Relaxed structures: Fm-3m Au(111) on Fm-3m Li2Te(111)

7 cells of Au(111) on 3 of Li2Te(111), with [2-31] along [1-21]; the film is strained by +3.2% and +3.2% in the plane and −4.2% along its normal. The learned potential PET-MAD placed the film on the substrate, for up to three pairs of terminations. DFT then relaxed up to 6 Å on each side of the interface, with the rest of the substrate held and the rest of the film rigid, and the same atoms of each slab alone.

The interface (Au35Li30Te15), relaxed in r2SCAN+rVV10:
80
Lattice="0 7.9413 0 -6.8773 -3.9706 0 0 0 40.96" pbc="T T F"
Li -6.871 1.327 6.624
Li -2.286 1.327 6.624
Li -4.578 5.297 6.624
Te -6.872 -1.322 7.291
Te -4.58 2.649 7.291
Te -2.288 6.619 7.291
Li -6.87 -3.966 8.257
Li -4.577 0.005 8.257
Li -2.285 3.975 8.257
Li -2.293 -1.324 10.103
Li -4.586 2.646 10.103
Li -0.001 2.646 10.103
Te -4.585 0 11.04
Te 0 0 11.04
Te -2.292 3.971 11.04
Li -4.585 -2.647 11.976
Li -2.292 1.324 11.976
Li 0 5.294 11.976
Li -4.585 0 13.848
Li 0 0 13.848
Li -2.292 3.971 13.848
Te -4.585 -2.647 14.784
Te -2.292 1.324 14.784
Te 0 5.294 14.784
Li -2.292 -1.324 15.72
Li -4.585 2.647 15.72
Li 0 2.647 15.72
Li -4.585 -2.647 17.592
Li -2.292 1.324 17.592
Li 0 5.294 17.592
Te -6.872 -1.32 18.518
Te -4.592 2.647 18.502
Te -2.294 6.616 18.511
Li -4.574 0.008 19.413
Li -0.005 0.004 19.411
Li -2.301 3.96 19.382
Li -2.296 -1.305 21.306
Li -4.603 2.632 21.287
Li -0.001 2.656 21.325
Te -4.582 0.014 22.235
Te -0.021 0.013 22.218
Te -2.298 3.965 22.183
Li -4.572 5.246 22.923
Li -2.315 1.365 23.056
Li -0.035 5.341 23.079
Au -3.845 0.506 25.118
Au -2.855 3.393 25.067
Au -0.798 1.085 25.218
Au -5.784 2.764 25.206
Au -1.856 6.206 25.247
Au -6.791 -0.083 25.313
Au -4.8 -2.276 25.392
Au -2.526 1.684 27.405
Au -3.463 -1.111 27.535
Au -5.438 1.101 27.509
Au -4.438 3.882 27.499
Au -1.573 4.503 27.519
Au -0.525 7.315 27.528
Au -6.48 -1.767 27.572
Au -6.101 -3.441 29.77
Au -5.119 -0.605 29.77
Au -2.171 -0.038 29.77
Au -4.136 2.231 29.77
Au -1.189 2.799 29.77
Au -3.154 5.068 29.77
Au -0.206 5.635 29.77
Au -4.789 -2.307 32.038
Au -6.754 -0.038 32.038
Au -3.807 0.529 32.038
Au -0.86 1.096 32.038
Au -5.772 2.798 32.038
Au -2.824 3.365 32.038
Au -1.842 6.202 32.038
Au -6.429 -1.739 34.35
Au -3.482 -1.172 34.35
Au -5.447 1.097 34.35
Au -2.499 1.664 34.35
Au -4.464 3.933 34.35
Au -1.517 4.5 34.35
Au -0.534 7.336 34.35

The strained slab of Fm-3m Au(111) alone (Au35), relaxed in r2SCAN+rVV10:
35
Lattice="0 7.9413 0 -6.8773 -3.9706 0 0 0 22.4" pbc="T T F"
Au -4.804 -2.302 6.622
Au -6.769 -0.033 6.622
Au -3.822 0.534 6.622
Au -0.874 1.102 6.622
Au -5.787 2.803 6.622
Au -2.839 3.37 6.622
Au -1.857 6.207 6.622
Au -6.443 -1.733 8.929
Au -3.495 -1.166 8.929
Au -5.46 1.103 8.929
Au -2.513 1.671 8.929
Au -4.478 3.939 8.929
Au -1.53 4.507 8.929
Au -0.548 7.343 8.929
Au -6.115 -3.432 11.198
Au -5.133 -0.596 11.198
Au -2.185 -0.029 11.198
Au -4.15 2.24 11.198
Au -1.203 2.808 11.198
Au -3.168 5.077 11.198
Au -0.22 5.644 11.198
Au -4.803 -2.298 13.466
Au -6.768 -0.029 13.466
Au -3.821 0.538 13.466
Au -0.874 1.105 13.466
Au -5.786 2.807 13.466
Au -2.839 3.374 13.466
Au -1.856 6.21 13.466
Au -6.443 -1.73 15.778
Au -3.496 -1.163 15.778
Au -5.461 1.106 15.778
Au -2.513 1.673 15.778
Au -4.479 3.942 15.778
Au -1.531 4.509 15.778
Au -0.549 7.345 15.778
